Relaxed structures from a DFT study of In on Al's site at the I2 stacking fault on (0001) in AlN (P63mc)

They can include metastable forms and reference structures, such as a clean host or a free molecule. Learned potentials proposed many of the starting structures, and made any amorphous part.

A guest at one site (Al119InN120), relaxed in r2SCAN:
240
Lattice="9.3213 -5.3817 0 0 10.7633 0 -1.5536 -0.8969 24.9637" pbc="T T T"
Al 3.107 -0.026 0.024
Al 1.531 2.704 0.024
Al 4.682 2.704 0.024
N 4.66 -2.693 1.872
N 7.765 -2.69 1.872
N 0.001 0.001 1.873
N 3.107 -0.019 1.908
N 6.212 0.001 1.873
N 1.537 2.7 1.908
N 4.676 2.7 1.908
N 7.769 2.692 1.872
N -0.003 5.383 1.872
N 3.107 5.38 1.873
N 6.216 5.383 1.872
N 1.553 8.07 1.872
Al 6.214 -3.588 2.468
Al 1.548 -0.903 2.481
Al 4.665 -0.903 2.481
Al 7.766 -0.896 2.468
Al -0.009 1.793 2.481
Al 3.107 1.794 2.463
Al 6.222 1.793 2.481
Al 1.55 4.493 2.481
Al 4.663 4.493 2.481
Al 7.768 4.485 2.468
Al -0.001 7.176 2.468
Al 3.107 7.175 2.468
N 6.214 -3.587 4.364
N 1.549 -0.899 4.372
N 4.664 -0.899 4.372
N 7.768 -0.897 4.364
N -0.005 1.792 4.372
N 3.106 1.794 4.364
N 6.218 1.792 4.372
N 1.553 4.49 4.372
N 4.66 4.49 4.372
N 7.766 4.485 4.364
N -0.001 7.176 4.364
N 3.106 7.177 4.364
Al 4.66 -2.692 4.962
Al 7.765 -2.69 4.962
Al -0.003 -0.001 4.965
Al 3.106 0.001 4.957
Al 6.216 -0.001 4.965
Al 1.553 2.691 4.957
Al 4.66 2.691 4.957
Al 7.769 2.692 4.962
Al -0.002 5.383 4.962
Al 3.106 5.385 4.965
Al 6.215 5.384 4.962
Al 1.553 8.071 4.962
N 4.66 -2.691 6.855
N 7.766 -2.689 6.855
N -0.001 0 6.857
N 3.106 0 6.853
N 6.214 0 6.857
N 1.553 2.692 6.853
N 4.66 2.692 6.853
N 7.768 2.692 6.855
N -0.002 5.383 6.855
N 3.106 5.383 6.857
N 6.215 5.383 6.855
N 1.553 8.072 6.856
Al 6.214 -3.587 7.45
Al 1.553 -0.896 7.448
Al 4.659 -0.896 7.447
Al 0 1.795 7.448
Al 3.106 1.795 7.446
Al 6.214 1.795 7.447
Al 1.553 4.485 7.447
Al 4.661 4.485 7.447
Al -0.001 7.176 7.45
Al 7.767 -0.896 7.45
Al 7.767 4.486 7.451
Al 3.106 7.176 7.45
N 6.213 -3.587 9.343
N 1.553 -0.896 9.342
N 4.66 -0.896 9.342
N 7.767 -0.896 9.343
N 0 1.795 9.342
N 3.106 1.795 9.341
N 6.214 1.795 9.342
N 1.553 4.485 9.342
N 4.661 4.485 9.342
N 7.767 4.486 9.344
N 0 7.176 9.343
N 3.106 7.176 9.343
Al 4.66 -2.69 9.936
Al 7.767 -2.69 9.936
Al 0 0.001 9.937
Al 3.106 0.001 9.936
Al 6.213 0.001 9.935
Al 1.553 2.691 9.936
Al 4.66 2.691 9.935
Al 7.767 2.692 9.936
Al 0 5.382 9.936
Al 3.107 5.382 9.935
Al 6.214 5.383 9.936
Al 1.553 8.074 9.936
N 4.659 -2.69 11.842
N 7.767 -2.69 11.842
N 0 0.001 11.844
N 3.106 0.001 11.843
N 6.213 0.001 11.842
N 1.553 2.691 11.843
N 4.66 2.691 11.842
N 7.768 2.691 11.842
N 0 5.381 11.842
N 3.107 5.381 11.842
N 6.214 5.383 11.842
N 1.553 8.073 11.842
Al 7.768 -4.484 12.449
Al 3.106 -1.793 12.449
Al 6.214 -1.793 12.446
Al 4.66 0.898 12.449
Al 7.767 0.897 12.447
Al -0.001 3.588 12.449
Al 3.107 3.588 12.449
Al 6.214 3.588 12.446
Al 1.553 6.279 12.446
Al 4.66 6.279 12.447
Al 0 8.97 12.449
Al 1.553 0.897 12.451
N 7.768 -4.484 14.356
N 3.106 -1.794 14.356
N 6.214 -1.794 14.35
N 1.553 0.897 14.358
N 4.66 0.898 14.356
N 7.767 0.897 14.352
N -0.001 3.587 14.356
N 3.107 3.587 14.356
N 6.214 3.588 14.35
N 1.553 6.279 14.35
N 4.66 6.279 14.352
N 0.001 8.97 14.356
Al 6.212 -3.586 14.957
Al 1.553 -0.896 14.964
Al 4.661 -0.897 14.956
Al 7.766 -0.896 14.957
Al 0 1.794 14.964
Al 3.106 1.794 14.964
Al 6.215 1.795 14.957
Al 1.553 4.486 14.956
Al 4.662 4.485 14.957
Al 7.766 4.484 14.956
Al 0 7.174 14.957
Al 3.106 7.174 14.957
N 6.211 -3.586 16.849
N 4.663 -0.899 16.847
N 7.764 -0.896 16.849
N 6.216 1.796 16.849
N 1.553 4.488 16.847
N 4.663 4.486 16.849
N 7.764 4.483 16.847
N 0 7.172 16.849
N 3.106 7.172 16.849
N 1.553 -0.896 16.861
N 0 1.794 16.861
N 3.106 1.794 16.861
Al 7.76 -4.488 17.44
Al 3.113 -1.798 17.44
Al 6.214 -1.794 17.449
Al 4.667 0.894 17.44
Al 7.767 0.897 17.446
Al -0.001 3.596 17.44
Al 3.107 3.596 17.44
Al 6.213 3.587 17.449
Al 1.553 6.279 17.449
Al 4.66 6.279 17.446
Al -0.007 8.965 17.44
Al 1.553 0.897 17.46
N 7.752 -4.491 19.329
N 3.12 -1.804 19.329
N 6.215 -1.795 19.346
N 4.676 0.89 19.329
N 7.767 0.897 19.339
N -0.003 3.604 19.329
N 3.109 3.604 19.329
N 6.213 3.587 19.346
N 1.553 6.279 19.346
N 4.66 6.278 19.339
N -0.014 8.959 19.329
N 1.553 0.897 19.373
Al 6.207 -3.588 19.941
Al 1.553 -0.933 19.907
Al 4.66 -0.897 19.939
Al 7.764 -0.892 19.941
Al -0.032 1.812 19.907
Al 3.138 1.812 19.907
Al 6.22 1.794 19.941
Al 1.553 4.484 19.939
Al 4.664 4.49 19.941
Al 7.768 4.485 19.939
Al -0.003 7.169 19.941
Al 3.11 7.169 19.941
N 6.184 -3.578 21.84
N 1.553 -1.088 21.775
N 4.651 -0.892 21.843
N 7.744 -0.876 21.84
N 6.244 1.803 21.84
N -0.166 1.889 21.775
N 3.272 1.889 21.775
N 1.553 4.473 21.843
N 4.683 4.506 21.84
N 7.777 4.49 21.843
N -0.007 7.144 21.84
N 3.113 7.144 21.84
Al 7.722 -4.475 22.438
Al 3.121 -1.838 22.438
Al 6.206 -1.79 22.437
In 1.553 0.896 22.439
Al 4.705 0.906 22.438
Al 7.767 0.897 22.444
Al -0.031 3.621 22.438
Al 3.137 3.621 22.438
Al 6.221 3.592 22.437
Al 1.553 6.27 22.437
Al 4.66 6.278 22.444
Al -0.015 8.925 22.438
N 7.767 -4.481 24.341
N 3.103 -1.796 24.341
N 6.21 -1.792 24.339
N 4.66 0.901 24.341
N 7.767 0.897 24.343
N -0.004 3.586 24.341
N 3.11 3.586 24.341
N 6.217 3.59 24.339
N 1.553 6.274 24.339
N 4.66 6.279 24.343
N 0.003 8.967 24.341
N 1.553 0.897 24.549
Al 6.21 -3.585 24.939
Al -1.55 -0.895 24.938
Al 4.656 -0.895 24.938
Al 7.763 -0.895 24.939
Al 6.217 1.797 24.939
Al 1.553 4.48 24.938
Al 4.664 4.486 24.939
Al 0 7.171 24.939
Al 3.106 7.171 24.939

A guest at one site (Al119InN120), relaxed in r2SCAN:
240
Lattice="9.3213 -5.3817 0 0 10.7633 0 -1.5536 -0.8969 24.9637" pbc="T T T"
N 4.664 -2.693 1.866
N 7.771 -2.688 1.868
N 3.107 -0.004 1.868
N 6.214 0 1.871
N 1.55 2.693 1.868
N 4.657 2.689 1.866
N 7.764 2.693 1.868
N 0 5.386 1.866
N 3.107 5.382 1.871
N 6.214 5.378 1.868
N 1.557 8.074 1.868
N 0 0 2.077
Al 6.218 -3.59 2.465
Al 1.576 -0.91 2.516
Al 4.664 -0.9 2.467
Al 7.769 -0.892 2.467
Al 0 1.82 2.516
Al 3.104 1.792 2.465
Al 6.21 1.792 2.467
Al 1.553 4.489 2.467
Al 4.657 4.482 2.467
Al 7.746 4.472 2.516
Al 0 7.18 2.465
Al 3.111 7.174 2.467
N 6.216 -3.589 4.364
N 1.57 -0.906 4.4
N 4.663 -0.898 4.363
N 7.768 -0.894 4.363
N 0 1.813 4.4
N 3.105 1.793 4.364
N 6.212 1.793 4.363
N 1.554 4.487 4.363
N 4.659 4.484 4.363
N 7.752 4.475 4.4
N 0 7.178 4.364
N 3.109 7.174 4.363
Al 4.662 -2.691 4.96
Al 7.763 -2.684 4.973
Al 0 0 4.955
Al 3.116 0.002 4.973
Al 6.214 0 4.959
Al 1.559 2.698 4.973
Al 4.66 2.691 4.96
Al 7.765 2.683 4.973
Al 0 5.383 4.96
Al 3.107 5.382 4.959
Al 6.206 5.383 4.973
Al 1.557 8.065 4.973
N 4.66 -2.69 6.855
N 7.764 -2.688 6.864
N 0 0 6.855
N 3.112 0.003 6.864
N 6.214 0 6.855
N 1.558 2.694 6.864
N 4.662 2.692 6.855
N 7.768 2.686 6.864
N 0 5.381 6.855
N 3.107 5.382 6.855
N 6.21 5.384 6.864
N 1.554 8.068 6.864
Al 1.554 -0.897 7.448
Al 0 1.794 7.448
Al 7.768 4.485 7.448
Al 6.212 -3.586 7.456
Al 4.663 -0.897 7.453
Al 7.768 -0.895 7.453
Al 3.11 1.796 7.456
Al 6.213 1.793 7.453
Al 1.554 4.487 7.453
Al 4.659 4.484 7.453
Al 0 7.173 7.456
Al 3.109 7.174 7.453
N 6.214 -3.587 9.348
N 1.554 -0.897 9.344
N 4.662 -0.898 9.347
N 7.768 -0.895 9.347
N 0 1.794 9.344
N 3.108 1.795 9.348
N 6.213 1.793 9.347
N 1.554 4.486 9.347
N 4.66 4.484 9.347
N 7.768 4.485 9.344
N 0 7.175 9.348
N 3.108 7.175 9.347
Al 4.661 -2.691 9.942
Al 7.768 -2.691 9.939
Al 0 0 9.937
Al 3.107 0 9.939
Al 6.214 0 9.942
Al 1.553 2.691 9.939
Al 4.661 2.691 9.942
Al 7.767 2.691 9.939
Al 0 5.382 9.942
Al 3.107 5.382 9.942
Al 6.214 5.381 9.939
Al 1.554 8.073 9.939
N 4.661 -2.691 11.848
N 7.768 -2.691 11.846
N 0 0 11.845
N 3.107 0 11.846
N 6.215 0 11.847
N 1.554 2.691 11.846
N 4.661 2.691 11.848
N 7.768 2.691 11.846
N 0 5.382 11.848
N 3.107 5.382 11.847
N 6.214 5.382 11.846
N 1.554 8.073 11.846
Al 7.768 -4.485 12.452
Al 3.107 -1.793 12.452
Al 6.215 -1.794 12.452
Al 1.553 0.897 12.451
Al 4.661 0.897 12.452
Al 7.768 0.898 12.453
Al 0 3.587 12.452
Al 3.107 3.588 12.452
Al 6.215 3.588 12.453
Al 1.553 6.279 12.452
Al 4.661 6.278 12.453
Al 0 8.97 12.452
N 7.768 -4.485 14.358
N 3.107 -1.793 14.357
N 6.214 -1.795 14.358
N 1.553 0.897 14.358
N 4.661 0.897 14.358
N 7.768 0.898 14.359
N 0 3.587 14.357
N 3.108 3.588 14.358
N 6.215 3.588 14.359
N 1.553 6.279 14.358
N 4.661 6.278 14.359
N 0 8.97 14.358
Al 6.215 -3.588 14.964
Al 1.553 -0.897 14.963
Al 4.661 -0.897 14.962
Al 7.768 -0.897 14.961
Al 0 1.794 14.963
Al 3.107 1.794 14.961
Al 6.214 1.795 14.964
Al 1.554 4.485 14.962
Al 4.661 4.484 14.964
Al 7.768 4.485 14.965
Al 0 7.177 14.964
Al 3.107 7.176 14.961
N 6.216 -3.588 16.858
N 1.553 -0.898 16.858
N 4.661 -0.897 16.854
N 7.768 -0.897 16.853
N -0.001 1.794 16.858
N 3.107 1.794 16.853
N 6.214 1.795 16.858
N 1.554 4.485 16.854
N 4.661 4.484 16.858
N 7.768 4.485 16.86
N 0.001 7.177 16.858
N 3.107 7.176 16.853
Al 3.108 -1.795 17.447
Al 6.215 -1.792 17.447
Al 1.555 0.898 17.447
Al 4.659 0.897 17.447
Al 7.768 0.896 17.447
Al 0 3.589 17.447
Al 3.106 3.587 17.447
Al 1.555 6.278 17.447
Al 4.66 6.279 17.447
Al 7.768 -4.485 17.454
Al 6.215 3.588 17.454
Al -0.001 8.97 17.454
N 3.11 -1.796 19.34
N 6.215 -1.791 19.34
N 1.557 0.899 19.338
N 4.658 0.896 19.34
N 7.768 0.894 19.338
N 0 3.591 19.34
N 3.105 3.586 19.34
N 1.557 6.278 19.34
N 4.658 6.28 19.338
N 7.768 -4.485 19.352
N 6.215 3.588 19.352
N 0 8.97 19.352
Al 6.208 -3.583 19.931
Al 1.561 -0.894 19.931
Al 4.661 -0.897 19.937
Al 7.768 -0.898 19.94
Al 0.007 1.799 19.931
Al 3.108 1.794 19.94
Al 6.214 1.786 19.931
Al 1.554 4.485 19.937
Al 4.654 4.488 19.931
Al 0.001 7.168 19.931
Al 3.107 7.176 19.94
Al 7.768 4.485 19.952
N 6.201 -3.577 21.82
N 1.569 -0.891 21.82
N 4.661 -0.897 21.83
N 7.768 -0.898 21.837
N 0.013 1.804 21.82
N 3.108 1.795 21.837
N 6.212 1.777 21.82
N 1.554 4.485 21.83
N 4.645 4.491 21.82
N 0.002 7.159 21.82
N 3.106 7.176 21.837
N 7.768 4.485 21.864
Al 7.768 -4.448 22.399
Al 3.114 -1.794 22.432
Al 6.211 -1.788 22.432
Al 1.553 0.897 22.43
Al 4.657 0.891 22.432
Al 7.768 0.897 22.43
Al 0.003 3.594 22.432
Al 3.1 3.587 22.432
Al 6.183 3.57 22.399
Al 1.557 6.273 22.432
Al 4.661 6.279 22.43
Al 0.031 8.951 22.399
N 7.768 -4.294 24.266
N 3.137 -1.803 24.331
N 6.208 -1.763 24.331
N 1.544 0.892 24.334
N 4.637 0.876 24.331
N 7.768 0.908 24.334
N 6.049 3.493 24.266
N 0.007 3.619 24.331
N 3.077 3.578 24.331
N 1.577 6.258 24.331
N 4.67 6.273 24.334
N 0.165 8.874 24.266
Al 6.2 -3.544 24.93
Al 1.599 -0.907 24.93
Al 4.661 -0.897 24.935
Al 7.768 -0.888 24.928
Al 0.014 1.838 24.93
Al 3.1 1.79 24.928
Al 6.183 1.76 24.93
Al 1.554 4.485 24.935
Al 4.616 4.475 24.93
In 7.768 4.485 24.931
Al 0.031 7.142 24.93
Al 3.115 7.171 24.928
